Relaxed structures from a DFT study of an adlayer of IrCp on Si-terminated IrSi(011) (axes b < a < c)

They can include metastable forms and reference structures, such as a clean host or a free molecule. Learned potentials proposed many of the starting structures, and made any amorphous part.

A slab (C5H5Ir49Si48), relaxed in rev-vdW-DF2 with the first 48 atoms held:
107
Lattice="13.176 0 0 -5.5698 11.9409 0 0 0 27.5" pbc="T T F"
Si 6.923 2.416 6
Si -0.296 2.818 6
Si 2.237 5.401 6
Si 8.194 5.803 6
Si -2.449 8.386 6
Si 3.507 8.788 6
Si 6.04 11.371 6
Si -1.179 11.774 6
Ir 0.398 0.6 6.788
Ir 4.62 2.107 6.788
Ir 8.888 3.585 6.788
Ir -0.066 5.092 6.788
Ir 4.201 6.571 6.788
Ir 8.423 8.078 6.788
Ir -0.485 9.556 6.788
Ir 3.737 11.063 6.788
Ir 6.696 0.194 7.05
Ir 10.963 1.672 7.05
Ir 2.009 3.179 7.05
Ir 6.277 4.657 7.05
Ir -2.677 6.164 7.05
Ir 1.59 7.643 7.05
Ir 5.812 9.15 7.05
Ir -3.096 10.628 7.05
Si 2.703 0.961 7.837
Si 8.66 1.364 7.837
Si 11.193 3.947 7.837
Si 3.973 4.349 7.837
Si 6.506 6.932 7.837
Si -0.713 7.334 7.837
Si 1.82 9.917 7.837
Si 7.777 10.319 7.837
Si 12.434 0.724 8.916
Si 5.215 1.126 8.916
Si 7.747 3.709 8.916
Si 0.528 4.111 8.916
Si 3.061 6.694 8.916
Si 9.018 7.096 8.916
Si -1.625 9.68 8.916
Si 4.331 10.082 8.916
Ir 10.131 0.415 9.704
Ir 1.222 1.894 9.704
Ir 5.444 3.401 9.704
Ir 9.712 4.879 9.704
Ir 0.758 6.386 9.704
Ir 5.025 7.864 9.704
Ir -3.929 9.371 9.704
Ir 0.339 10.849 9.704
Ir 7.52 1.513 9.899
Ir -1.379 2.972 9.912
Ir 2.835 4.485 9.912
Ir 7.112 5.955 9.91
Ir -1.848 7.473 9.917
Ir 2.433 8.946 9.924
Ir 6.637 10.458 9.908
Ir -2.264 11.927 9.913
Si 3.507 2.268 10.728
Si 9.518 2.638 10.724
Si -1.181 5.253 10.742
Si 4.821 5.623 10.734
Si 7.318 8.236 10.722
Si 0.127 8.617 10.738
Si 2.644 11.237 10.67
Si -4.564 11.605 10.733
Si 6.106 2.457 11.849
Si 0.074 2.107 11.879
Si 8.582 5.104 11.879
Si 1.428 5.433 11.884
Si 3.877 8.032 11.862
Si -3.259 8.431 11.882
Si -0.801 11.038 11.894
Si 5.189 11.424 11.899
Ir 6.825 0.225 12.424
Ir 5.928 9.201 12.534
Ir 10.942 1.807 12.595
Ir 2.135 3.226 12.576
Ir 6.277 4.793 12.582
Ir -2.548 6.219 12.594
Ir 1.56 7.763 12.551
Ir -3.113 10.773 12.574
Ir 8.336 2.833 12.74
Ir 3.242 10.207 12.7
Ir 4.17 1.304 12.777
Ir -0.518 4.291 12.793
Ir 3.669 5.815 12.789
Ir 7.973 7.288 12.785
Ir -1.028 8.814 12.793
Ir 7.449 11.799 12.786
Si 1.827 1.018 13.407
Si 4.398 3.578 13.411
Si 10.311 3.993 13.41
Si -0.293 6.568 13.423
Si 5.642 6.99 13.406
Si 8.177 9.566 13.4
Si 9.061 0.615 13.504
Si 0.942 9.937 13.524
Ir 2.081 11.39 14.966
H 5.266 0.149 16.537
H 7.365 1.87 16.615
C 7.424 0.789 16.708
C 0.74 11.816 16.667
C 8.621 0.013 16.901
H 0.663 9.574 16.884
C 1.252 10.487 16.857
H 9.633 0.402 16.974
C 2.679 10.569 16.968
H 3.359 9.731 17.094

A slab (C5H5Ir49Si48), relaxed in rev-vdW-DF2 with the first 48 atoms held:
107
Lattice="13.176 0 0 -5.5698 11.9409 0 0 0 27.5" pbc="T T F"
Si 6.923 2.416 6
Si -0.296 2.818 6
Si 2.237 5.401 6
Si 8.194 5.803 6
Si -2.449 8.386 6
Si 3.507 8.788 6
Si 6.04 11.371 6
Si -1.179 11.774 6
Ir 0.398 0.6 6.788
Ir 4.62 2.107 6.788
Ir 8.888 3.585 6.788
Ir -0.066 5.092 6.788
Ir 4.201 6.571 6.788
Ir 8.423 8.078 6.788
Ir -0.485 9.556 6.788
Ir 3.737 11.063 6.788
Ir 6.696 0.194 7.05
Ir 10.963 1.672 7.05
Ir 2.009 3.179 7.05
Ir 6.277 4.657 7.05
Ir -2.677 6.164 7.05
Ir 1.59 7.643 7.05
Ir 5.812 9.15 7.05
Ir -3.096 10.628 7.05
Si 2.703 0.961 7.837
Si 8.66 1.364 7.837
Si 11.193 3.947 7.837
Si 3.973 4.349 7.837
Si 6.506 6.932 7.837
Si -0.713 7.334 7.837
Si 1.82 9.917 7.837
Si 7.777 10.319 7.837
Si 12.434 0.724 8.916
Si 5.215 1.126 8.916
Si 7.747 3.709 8.916
Si 0.528 4.111 8.916
Si 3.061 6.694 8.916
Si 9.018 7.096 8.916
Si -1.625 9.68 8.916
Si 4.331 10.082 8.916
Ir 10.131 0.415 9.704
Ir 1.222 1.894 9.704
Ir 5.444 3.401 9.704
Ir 9.712 4.879 9.704
Ir 0.758 6.386 9.704
Ir 5.025 7.864 9.704
Ir -3.929 9.371 9.704
Ir 0.339 10.849 9.704
Ir 7.526 1.502 9.917
Ir -1.37 2.976 9.924
Ir 2.834 4.488 9.908
Ir 7.109 5.956 9.913
Ir -1.852 7.484 9.899
Ir 2.424 8.943 9.912
Ir 6.638 10.456 9.912
Ir -2.26 11.925 9.91
Si 3.515 2.265 10.723
Si 9.499 2.647 10.739
Si -1.16 5.267 10.669
Si 4.809 5.635 10.733
Si 7.31 8.238 10.728
Si 0.146 8.609 10.723
Si 2.623 11.224 10.742
Si -4.551 11.593 10.734
Si -3.266 8.428 11.849
Si 0.075 2.061 11.862
Si 6.115 2.46 11.882
Si 8.574 5.066 11.896
Si 1.389 5.452 11.897
Si 3.878 8.077 11.879
Si -0.79 11.075 11.879
Si 5.232 11.404 11.884
Ir -2.547 6.196 12.427
Ir 2.125 3.23 12.535
Ir 6.826 0.249 12.595
Ir 10.933 1.793 12.55
Ir 6.261 4.803 12.574
Ir 1.57 7.777 12.594
Ir 5.939 9.196 12.576
Ir -3.095 10.764 12.582
Ir -0.562 4.236 12.697
Ir -1.035 8.805 12.74
Ir 4.17 1.317 12.785
Ir 8.346 2.843 12.794
Ir 3.647 5.829 12.786
Ir 7.975 7.275 12.776
Ir 3.287 10.262 12.794
Ir 7.473 11.786 12.79
Si 9.082 0.598 13.424
Si 1.839 1.019 13.407
Si 4.376 3.596 13.4
Si 5.632 6.988 13.407
Si 8.202 9.549 13.411
Si 0.939 9.964 13.409
Si 10.314 3.966 13.536
Si -0.313 6.583 13.491
Ir -1.716 5.411 14.966
H -2.346 7.819 16.548
H 9.073 5.751 16.644
C 10.154 5.672 16.721
C -2.089 6.771 16.676
C -0.767 6.235 16.841
C 10.91 4.462 16.913
H 0.157 6.806 16.851
H 10.502 3.458 16.995
C -0.874 4.808 16.957
H -0.046 4.114 17.072

A slab (C5H5Ir49Si48), relaxed in rev-vdW-DF2 with the first 48 atoms held:
107
Lattice="13.176 0 0 -5.5698 11.9409 0 0 0 27.5" pbc="T T F"
Si 6.923 2.416 6
Si -0.296 2.818 6
Si 2.237 5.401 6
Si 8.194 5.803 6
Si -2.449 8.386 6
Si 3.507 8.788 6
Si 6.04 11.371 6
Si -1.179 11.774 6
Ir 0.398 0.6 6.788
Ir 4.62 2.107 6.788
Ir 8.888 3.585 6.788
Ir -0.066 5.092 6.788
Ir 4.201 6.571 6.788
Ir 8.423 8.078 6.788
Ir -0.485 9.556 6.788
Ir 3.737 11.063 6.788
Ir 6.696 0.194 7.05
Ir 10.963 1.672 7.05
Ir 2.009 3.179 7.05
Ir 6.277 4.657 7.05
Ir -2.677 6.164 7.05
Ir 1.59 7.643 7.05
Ir 5.812 9.15 7.05
Ir -3.096 10.628 7.05
Si 2.703 0.961 7.837
Si 8.66 1.364 7.837
Si 11.193 3.947 7.837
Si 3.973 4.349 7.837
Si 6.506 6.932 7.837
Si -0.713 7.334 7.837
Si 1.82 9.917 7.837
Si 7.777 10.319 7.837
Si 12.434 0.724 8.916
Si 5.215 1.126 8.916
Si 7.747 3.709 8.916
Si 0.528 4.111 8.916
Si 3.061 6.694 8.916
Si 9.018 7.096 8.916
Si -1.625 9.68 8.916
Si 4.331 10.082 8.916
Ir 10.131 0.415 9.704
Ir 1.222 1.894 9.704
Ir 5.444 3.401 9.704
Ir 9.712 4.879 9.704
Ir 0.758 6.386 9.704
Ir 5.025 7.864 9.704
Ir -3.929 9.371 9.704
Ir 0.339 10.849 9.704
Ir 7.521 1.513 9.899
Ir -1.379 2.972 9.912
Ir 2.835 4.485 9.912
Ir 7.112 5.955 9.91
Ir -1.847 7.473 9.917
Ir 2.433 8.946 9.924
Ir 6.637 10.458 9.908
Ir -2.264 11.927 9.913
Si 3.507 2.267 10.728
Si 9.518 2.638 10.723
Si -1.18 5.253 10.742
Si 4.821 5.623 10.733
Si 7.318 8.235 10.723
Si 0.127 8.617 10.738
Si 2.643 11.238 10.669
Si -4.564 11.605 10.732
Si 6.106 2.456 11.85
Si 0.073 2.105 11.88
Si 8.582 5.103 11.879
Si 1.427 5.432 11.883
Si 3.878 8.031 11.862
Si -3.259 8.429 11.881
Si -0.799 11.034 11.896
Si 5.191 11.421 11.897
Ir 6.825 0.225 12.427
Ir 1.56 7.762 12.549
Ir 5.929 9.199 12.536
Ir 10.941 1.804 12.593
Ir 2.135 3.224 12.575
Ir 6.276 4.793 12.581
Ir -2.547 6.218 12.594
Ir -3.113 10.772 12.572
Ir 8.337 2.833 12.739
Ir 3.24 10.205 12.695
Ir 4.171 1.303 12.775
Ir -0.517 4.29 12.793
Ir 3.669 5.814 12.789
Ir 7.973 7.286 12.785
Ir -1.028 8.812 12.792
Ir 7.45 11.797 12.785
Si 1.828 1.016 13.407
Si 4.398 3.577 13.411
Si 10.311 3.992 13.408
Si -0.292 6.567 13.424
Si 5.642 6.988 13.407
Si 8.178 9.565 13.4
Si 9.057 0.612 13.491
Si 0.94 9.934 13.537
Ir 2.085 11.374 14.967
H 6.438 1.615 16.552
C 6.973 0.678 16.682
H -0.256 11.096 16.736
C 8.394 0.528 16.807
H 9.123 1.333 16.783
C 0.808 11.313 16.772
C 1.87 10.352 16.922
C 3.117 11.068 16.923
H 1.756 9.276 17.022
H 4.106 10.628 17.013

A slab (C5H5Ir49Si48), relaxed in rev-vdW-DF2 with the first 48 atoms held:
107
Lattice="13.176 0 0 -5.5698 11.9409 0 0 0 27.5" pbc="T T F"
Si 6.923 2.416 6
Si -0.296 2.818 6
Si 2.237 5.401 6
Si 8.194 5.803 6
Si -2.449 8.386 6
Si 3.507 8.788 6
Si 6.04 11.371 6
Si -1.179 11.774 6
Ir 0.398 0.6 6.788
Ir 4.62 2.107 6.788
Ir 8.888 3.585 6.788
Ir -0.066 5.092 6.788
Ir 4.201 6.571 6.788
Ir 8.423 8.078 6.788
Ir -0.485 9.556 6.788
Ir 3.737 11.063 6.788
Ir 6.696 0.194 7.05
Ir 10.963 1.672 7.05
Ir 2.009 3.179 7.05
Ir 6.277 4.657 7.05
Ir -2.677 6.164 7.05
Ir 1.59 7.643 7.05
Ir 5.812 9.15 7.05
Ir -3.096 10.628 7.05
Si 2.703 0.961 7.837
Si 8.66 1.364 7.837
Si 11.193 3.947 7.837
Si 3.973 4.349 7.837
Si 6.506 6.932 7.837
Si -0.713 7.334 7.837
Si 1.82 9.917 7.837
Si 7.777 10.319 7.837
Si 12.434 0.724 8.916
Si 5.215 1.126 8.916
Si 7.747 3.709 8.916
Si 0.528 4.111 8.916
Si 3.061 6.694 8.916
Si 9.018 7.096 8.916
Si -1.625 9.68 8.916
Si 4.331 10.082 8.916
Ir 10.131 0.415 9.704
Ir 1.222 1.894 9.704
Ir 5.444 3.401 9.704
Ir 9.712 4.879 9.704
Ir 0.758 6.386 9.704
Ir 5.025 7.864 9.704
Ir -3.929 9.371 9.704
Ir 0.339 10.849 9.704
Ir 7.52 1.502 9.908
Ir -1.381 2.971 9.913
Ir 2.834 4.498 9.898
Ir 7.111 5.957 9.912
Ir -1.852 7.471 9.912
Ir 2.426 8.94 9.91
Ir 6.642 10.458 9.917
Ir -2.253 11.931 9.923
Si 3.527 2.281 10.67
Si 9.495 2.65 10.733
Si -1.179 5.253 10.727
Si 4.831 5.623 10.723
Si 7.309 8.238 10.742
Si 0.135 8.608 10.734
Si 2.631 11.221 10.723
Si -4.559 11.602 10.738
Si 1.419 5.443 11.849
Si 0.083 2.079 11.895
Si 6.074 2.466 11.898
Si 8.562 5.091 11.879
Si 3.895 8.089 11.878
Si -3.259 8.418 11.883
Si -0.809 11.019 11.863
Si 5.23 11.415 11.881
Ir 2.137 3.211 12.422
Ir 6.811 0.244 12.536
Ir 10.946 1.816 12.573
Ir 6.254 4.79 12.594
Ir -2.552 6.21 12.575
Ir 1.59 7.778 12.582
Ir 5.942 9.203 12.594
Ir -3.126 10.748 12.551
Ir 4.123 1.253 12.701
Ir 3.65 5.819 12.74
Ir 8.333 2.842 12.786
Ir -0.516 4.288 12.775
Ir 7.972 7.276 12.793
Ir -1.018 8.8 12.789
Ir 3.286 10.272 12.785
Ir 7.461 11.797 12.792
Si 9.062 0.61 13.401
Si 10.317 4.002 13.407
Si -0.289 6.563 13.41
Si 5.624 6.978 13.409
Si 8.197 9.553 13.424
Si 0.955 9.975 13.407
Si 1.822 0.979 13.537
Si 4.371 3.597 13.493
Ir 2.949 2.434 14.965
H 1.779 4.674 16.497
C 2.279 3.721 16.65
H 0.565 2.256 16.683
C 1.635 2.436 16.741
C 3.69 3.523 16.808
H 4.448 4.301 16.791
C 2.661 1.442 16.929
C 3.931 2.114 16.948
H 2.506 0.372 17.039
H 4.901 1.641 17.065

A slab (C10H10Ir50Si48), relaxed in rev-vdW-DF2 with the first 48 atoms held:
118
Lattice="13.176 0 0 -5.5698 11.9409 0 0 0 27.5" pbc="T T F"
Si 6.923 2.416 6
Si -0.296 2.818 6
Si 2.237 5.401 6
Si 8.194 5.803 6
Si -2.449 8.386 6
Si 3.507 8.788 6
Si 6.04 11.371 6
Si -1.179 11.774 6
Ir 0.398 0.6 6.788
Ir 4.62 2.107 6.788
Ir 8.888 3.585 6.788
Ir -0.066 5.092 6.788
Ir 4.201 6.571 6.788
Ir 8.423 8.078 6.788
Ir -0.485 9.556 6.788
Ir 3.737 11.063 6.788
Ir 6.696 0.194 7.05
Ir 10.963 1.672 7.05
Ir 2.009 3.179 7.05
Ir 6.277 4.657 7.05
Ir -2.677 6.164 7.05
Ir 1.59 7.643 7.05
Ir 5.812 9.15 7.05
Ir -3.096 10.628 7.05
Si 2.703 0.961 7.837
Si 8.66 1.364 7.837
Si 11.193 3.947 7.837
Si 3.973 4.349 7.837
Si 6.506 6.932 7.837
Si -0.713 7.334 7.837
Si 1.82 9.917 7.837
Si 7.777 10.319 7.837
Si 12.434 0.724 8.916
Si 5.215 1.126 8.916
Si 7.747 3.709 8.916
Si 0.528 4.111 8.916
Si 3.061 6.694 8.916
Si 9.018 7.096 8.916
Si -1.625 9.68 8.916
Si 4.331 10.082 8.916
Ir 10.131 0.415 9.704
Ir 1.222 1.894 9.704
Ir 5.444 3.401 9.704
Ir 9.712 4.879 9.704
Ir 0.758 6.386 9.704
Ir 5.025 7.864 9.704
Ir -3.929 9.371 9.704
Ir 0.339 10.849 9.704
Ir 7.521 1.51 9.904
Ir -1.374 2.969 9.928
Ir 2.831 4.485 9.909
Ir 7.107 5.948 9.914
Ir -1.852 7.48 9.904
Ir 2.429 8.94 9.929
Ir 6.634 10.455 9.908
Ir -2.266 11.919 9.914
Si 3.508 2.262 10.706
Si 9.512 2.63 10.725
Si -1.166 5.263 10.666
Si 4.812 5.619 10.725
Si 7.312 8.233 10.705
Si 0.139 8.601 10.724
Si 2.638 11.234 10.666
Si -4.561 11.59 10.725
Si 6.081 2.42 11.848
Si -3.291 8.392 11.849
Si 0.033 2.022 11.86
Si 8.551 5.034 11.891
Si 1.363 5.396 11.896
Si 3.836 7.992 11.861
Si -0.824 11.008 11.889
Si 5.163 11.368 11.897
Ir 6.796 0.189 12.423
Ir -2.578 6.16 12.422
Ir 2.092 3.18 12.521
Ir 5.895 9.15 12.518
Ir 10.894 1.744 12.569
Ir 6.24 4.756 12.571
Ir 1.521 7.714 12.569
Ir -3.133 10.727 12.572
Ir 8.309 2.792 12.739
Ir -0.602 4.197 12.687
Ir -1.063 8.765 12.74
Ir 3.203 10.166 12.687
Ir 4.136 1.27 12.753
Ir 3.624 5.768 12.771
Ir 7.94 7.24 12.75
Ir 7.426 11.739 12.77
Si 1.797 0.976 13.399
Si 4.356 3.538 13.398
Si 5.602 6.947 13.398
Si 8.158 9.508 13.398
Si 9.039 0.561 13.501
Si 10.269 3.913 13.532
Si -0.339 6.53 13.487
Si 0.9 9.888 13.518
Ir -1.767 5.365 14.959
Ir 2.047 11.342 14.96
H 5.634 0.94 16.523
H -2.85 7.653 16.483
C -2.379 6.686 16.642
C 6.489 0.285 16.665
H 8.22 1.719 16.706
H 9.037 5.279 16.693
C 10.114 5.423 16.743
C 7.862 0.695 16.761
C -0.974 6.441 16.792
H -0.188 7.192 16.759
H -0.026 10.19 16.782
C 0.874 10.798 16.802
C 11.109 4.397 16.932
C -0.776 5.027 16.939
C 2.222 10.317 16.929
C 3.101 11.455 16.911
H 10.924 3.332 17.05
H 2.527 9.28 17.037
H 4.183 11.424 17.005
H 0.18 4.524 17.051

A slab (C10H10Ir50Si48), relaxed in rev-vdW-DF2 with the first 48 atoms held:
118
Lattice="13.176 0 0 -5.5698 11.9409 0 0 0 27.5" pbc="T T F"
Si 6.923 2.416 6
Si -0.296 2.818 6
Si 2.237 5.401 6
Si 8.194 5.803 6
Si -2.449 8.386 6
Si 3.507 8.788 6
Si 6.04 11.371 6
Si -1.179 11.774 6
Ir 0.398 0.6 6.788
Ir 4.62 2.107 6.788
Ir 8.888 3.585 6.788
Ir -0.066 5.092 6.788
Ir 4.201 6.571 6.788
Ir 8.423 8.078 6.788
Ir -0.485 9.556 6.788
Ir 3.737 11.063 6.788
Ir 6.696 0.194 7.05
Ir 10.963 1.672 7.05
Ir 2.009 3.179 7.05
Ir 6.277 4.657 7.05
Ir -2.677 6.164 7.05
Ir 1.59 7.643 7.05
Ir 5.812 9.15 7.05
Ir -3.096 10.628 7.05
Si 2.703 0.961 7.837
Si 8.66 1.364 7.837
Si 11.193 3.947 7.837
Si 3.973 4.349 7.837
Si 6.506 6.932 7.837
Si -0.713 7.334 7.837
Si 1.82 9.917 7.837
Si 7.777 10.319 7.837
Si 12.434 0.724 8.916
Si 5.215 1.126 8.916
Si 7.747 3.709 8.916
Si 0.528 4.111 8.916
Si 3.061 6.694 8.916
Si 9.018 7.096 8.916
Si -1.625 9.68 8.916
Si 4.331 10.082 8.916
Ir 10.131 0.415 9.704
Ir 1.222 1.894 9.704
Ir 5.444 3.401 9.704
Ir 9.712 4.879 9.704
Ir 0.758 6.386 9.704
Ir 5.025 7.864 9.704
Ir -3.929 9.371 9.704
Ir 0.339 10.849 9.704
Ir 7.521 1.499 9.916
Ir -1.373 2.967 9.924
Ir 2.834 4.487 9.915
Ir 7.114 5.954 9.928
Ir -1.86 7.479 9.895
Ir 2.419 8.935 9.915
Ir 6.632 10.462 9.895
Ir -2.265 11.919 9.911
Si 3.507 2.261 10.719
Si 9.502 2.633 10.728
Si -1.158 5.259 10.653
Si 4.808 5.626 10.729
Si 7.331 8.243 10.656
Si 0.133 8.606 10.708
Si 2.615 11.22 10.719
Si -4.543 11.581 10.71
Si 5.186 11.359 11.848
Si 0.05 2.034 11.864
Si 6.081 2.406 11.882
Si 8.536 4.994 11.879
Si 1.354 5.402 11.898
Si 3.844 8.003 11.888
Si -3.341 8.384 11.867
Si -0.837 11.026 11.876
Ir -2.592 6.153 12.375
Ir 5.901 9.134 12.388
Ir 10.911 1.74 12.547
Ir 2.096 3.184 12.536
Ir 6.214 4.737 12.546
Ir 6.787 0.194 12.568
Ir 1.53 7.731 12.571
Ir -3.145 10.708 12.579
Ir -0.607 4.203 12.686
Ir 7.877 7.184 12.69
Ir -1.083 8.754 12.714
Ir 7.427 11.728 12.717
Ir 4.132 1.267 12.769
Ir 8.319 2.781 12.77
Ir 3.613 5.778 12.769
Ir 3.244 10.21 12.754
Si 9.053 0.537 13.416
Si 1.788 0.958 13.401
Si 4.35 3.539 13.409
Si 0.893 9.913 13.397
Si 10.281 3.913 13.516
Si -0.351 6.537 13.479
Si 5.586 6.901 13.522
Si 8.152 9.503 13.498
Ir -1.828 5.429 14.931
Ir 6.638 8.428 14.948
H 4.838 10.451 16.098
H -2.526 7.941 16.248
H 8.825 5.928 16.275
C 5.51 9.657 16.417
C 9.882 5.831 16.51
C -2.325 6.901 16.495
H 4.16 7.855 16.462
C 5.152 8.277 16.603
C 6.904 9.8 16.718
H 7.471 10.727 16.674
C -1.047 6.342 16.841
C 10.573 4.62 16.872
H -0.11 6.89 16.911
H 10.123 3.636 16.973
C -1.214 4.933 17.047
C 6.341 7.558 16.98
C 7.425 8.501 17.046
H 6.4 6.496 17.205
H -0.429 4.227 17.305
H 8.446 8.278 17.341

A slab (C10H10Ir50Si48), relaxed in rev-vdW-DF2 with the first 48 atoms held:
118
Lattice="13.176 0 0 -5.5698 11.9409 0 0 0 27.5" pbc="T T F"
Si 6.923 2.416 6
Si -0.296 2.818 6
Si 2.237 5.401 6
Si 8.194 5.803 6
Si -2.449 8.386 6
Si 3.507 8.788 6
Si 6.04 11.371 6
Si -1.179 11.774 6
Ir 0.398 0.6 6.788
Ir 4.62 2.107 6.788
Ir 8.888 3.585 6.788
Ir -0.066 5.092 6.788
Ir 4.201 6.571 6.788
Ir 8.423 8.078 6.788
Ir -0.485 9.556 6.788
Ir 3.737 11.063 6.788
Ir 6.696 0.194 7.05
Ir 10.963 1.672 7.05
Ir 2.009 3.179 7.05
Ir 6.277 4.657 7.05
Ir -2.677 6.164 7.05
Ir 1.59 7.643 7.05
Ir 5.812 9.15 7.05
Ir -3.096 10.628 7.05
Si 2.703 0.961 7.837
Si 8.66 1.364 7.837
Si 11.193 3.947 7.837
Si 3.973 4.349 7.837
Si 6.506 6.932 7.837
Si -0.713 7.334 7.837
Si 1.82 9.917 7.837
Si 7.777 10.319 7.837
Si 12.434 0.724 8.916
Si 5.215 1.126 8.916
Si 7.747 3.709 8.916
Si 0.528 4.111 8.916
Si 3.061 6.694 8.916
Si 9.018 7.096 8.916
Si -1.625 9.68 8.916
Si 4.331 10.082 8.916
Ir 10.131 0.415 9.704
Ir 1.222 1.894 9.704
Ir 5.444 3.401 9.704
Ir 9.712 4.879 9.704
Ir 0.758 6.386 9.704
Ir 5.025 7.864 9.704
Ir -3.929 9.371 9.704
Ir 0.339 10.849 9.704
Ir 7.52 1.498 9.915
Ir -1.372 2.967 9.925
Ir 2.835 4.487 9.915
Ir 7.114 5.953 9.928
Ir -1.861 7.478 9.897
Ir 2.419 8.935 9.915
Ir 6.632 10.461 9.896
Ir -2.264 11.919 9.911
Si 3.507 2.26 10.718
Si 9.501 2.633 10.724
Si -1.159 5.26 10.653
Si 4.807 5.626 10.731
Si 7.33 8.242 10.656
Si 0.134 8.605 10.71
Si 2.614 11.219 10.719
Si -4.542 11.581 10.707
Si 5.185 11.354 11.848
Si 0.051 2.029 11.862
Si 6.079 2.405 11.882
Si 8.534 4.994 11.877
Si 1.354 5.403 11.9
Si 3.844 8 11.89
Si -3.339 8.379 11.866
Si -0.837 11.023 11.876
Ir -2.589 6.149 12.383
Ir 5.9 9.13 12.389
Ir 10.909 1.735 12.539
Ir 2.096 3.183 12.534
Ir 6.213 4.736 12.546
Ir 6.786 0.192 12.568
Ir 1.529 7.73 12.574
Ir -3.145 10.705 12.575
Ir -0.603 4.197 12.678
Ir 7.876 7.181 12.689
Ir -1.083 8.752 12.714
Ir 7.426 11.725 12.714
Ir 4.131 1.264 12.768
Ir 8.318 2.778 12.767
Ir 3.612 5.776 12.771
Ir 3.243 10.206 12.753
Si 9.052 0.534 13.415
Si 1.788 0.955 13.399
Si 4.349 3.537 13.409
Si 0.892 9.912 13.398
Si 10.281 3.909 13.498
Si -0.352 6.537 13.49
Si 5.585 6.897 13.535
Si 8.152 9.499 13.486
Ir -1.802 5.391 14.934
Ir 6.643 8.426 14.95
H 5.124 10.673 16.082
H 8.85 5.858 16.302
H -2.442 7.819 16.43
C 5.692 9.804 16.408
C 9.904 5.718 16.533
H 4.128 8.181 16.454
C -2.273 6.758 16.595
C 5.165 8.478 16.596
C 7.09 9.774 16.717
H 7.769 10.622 16.67
H 10.074 3.491 16.843
C 10.555 4.466 16.813
C -1.012 6.137 16.901
C -1.223 4.722 17.008
H -0.058 6.646 17.011
C 6.254 7.62 16.99
C 7.444 8.422 17.052
H -0.461 3.975 17.213
H 6.184 6.561 17.225
H 8.429 8.079 17.353

A slab (C10H10Ir50Si48), relaxed in rev-vdW-DF2 with the first 48 atoms held:
118
Lattice="13.176 0 0 -5.5698 11.9409 0 0 0 27.5" pbc="T T F"
Si 6.923 2.416 6
Si -0.296 2.818 6
Si 2.237 5.401 6
Si 8.194 5.803 6
Si -2.449 8.386 6
Si 3.507 8.788 6
Si 6.04 11.371 6
Si -1.179 11.774 6
Ir 0.398 0.6 6.788
Ir 4.62 2.107 6.788
Ir 8.888 3.585 6.788
Ir -0.066 5.092 6.788
Ir 4.201 6.571 6.788
Ir 8.423 8.078 6.788
Ir -0.485 9.556 6.788
Ir 3.737 11.063 6.788
Ir 6.696 0.194 7.05
Ir 10.963 1.672 7.05
Ir 2.009 3.179 7.05
Ir 6.277 4.657 7.05
Ir -2.677 6.164 7.05
Ir 1.59 7.643 7.05
Ir 5.812 9.15 7.05
Ir -3.096 10.628 7.05
Si 2.703 0.961 7.837
Si 8.66 1.364 7.837
Si 11.193 3.947 7.837
Si 3.973 4.349 7.837
Si 6.506 6.932 7.837
Si -0.713 7.334 7.837
Si 1.82 9.917 7.837
Si 7.777 10.319 7.837
Si 12.434 0.724 8.916
Si 5.215 1.126 8.916
Si 7.747 3.709 8.916
Si 0.528 4.111 8.916
Si 3.061 6.694 8.916
Si 9.018 7.096 8.916
Si -1.625 9.68 8.916
Si 4.331 10.082 8.916
Ir 10.131 0.415 9.704
Ir 1.222 1.894 9.704
Ir 5.444 3.401 9.704
Ir 9.712 4.879 9.704
Ir 0.758 6.386 9.704
Ir 5.025 7.864 9.704
Ir -3.929 9.371 9.704
Ir 0.339 10.849 9.704
Ir 7.521 1.501 9.915
Ir -1.376 2.968 9.927
Ir 2.826 4.494 9.897
Ir 7.106 5.95 9.916
Ir -1.858 7.476 9.895
Ir 2.422 8.935 9.911
Ir 6.637 10.455 9.915
Ir -2.256 11.923 9.925
Si 3.527 2.275 10.652
Si 9.495 2.641 10.731
Si -1.158 5.256 10.656
Si 4.82 5.62 10.709
Si 7.301 8.235 10.719
Si 0.144 8.596 10.707
Si 2.624 11.216 10.719
Si -4.558 11.589 10.727
Si -3.303 8.372 11.847
Si 0.048 2.008 11.88
Si 6.043 2.416 11.897
Si 8.532 5.016 11.89
Si 1.348 5.397 11.867
Si 3.851 8.041 11.876
Si -0.831 10.988 11.862
Si 5.198 11.362 11.882
Ir 2.096 3.168 12.382
Ir -2.588 6.148 12.386
Ir 6.784 0.198 12.537
Ir 10.902 1.752 12.546
Ir -3.148 10.693 12.543
Ir 6.217 4.745 12.572
Ir 1.542 7.723 12.575
Ir 5.905 9.15 12.57
Ir 4.082 1.214 12.679
Ir -0.612 4.199 12.692
Ir 3.605 5.77 12.714
Ir -1.062 8.742 12.715
Ir 8.301 2.792 12.772
Ir 7.932 7.223 12.752
Ir 3.25 10.222 12.769
Ir 7.437 11.735 12.769
Si 9.038 0.554 13.409
Si 5.58 6.928 13.397
Si 8.172 9.491 13.418
Si 0.906 9.913 13.4
Si 1.791 0.926 13.513
Si 4.334 3.552 13.476
Si 10.274 3.913 13.533
Si -0.337 6.516 13.489
Ir 2.877 2.414 14.934
Ir -1.858 5.452 14.947
H -2.832 7.973 16.084
H 8.726 5.801 16.247
H 1.915 4.812 16.317
H 0.383 2.57 16.425
C -2.531 6.977 16.402
C 2.269 3.808 16.54
C 9.787 5.821 16.479
C 1.457 2.617 16.593
C 3.625 3.43 16.817
H 4.48 4.1 16.843
C -1.216 6.578 16.809
C 2.325 1.506 16.891
C 10.586 4.712 16.929
H -0.341 7.222 16.856
H 2.022 0.469 17.003
C 3.666 2.007 17.002
H 10.232 3.699 17.101
C -1.246 5.177 17.113
H 4.553 1.415 17.206
H -0.41 4.583 17.468
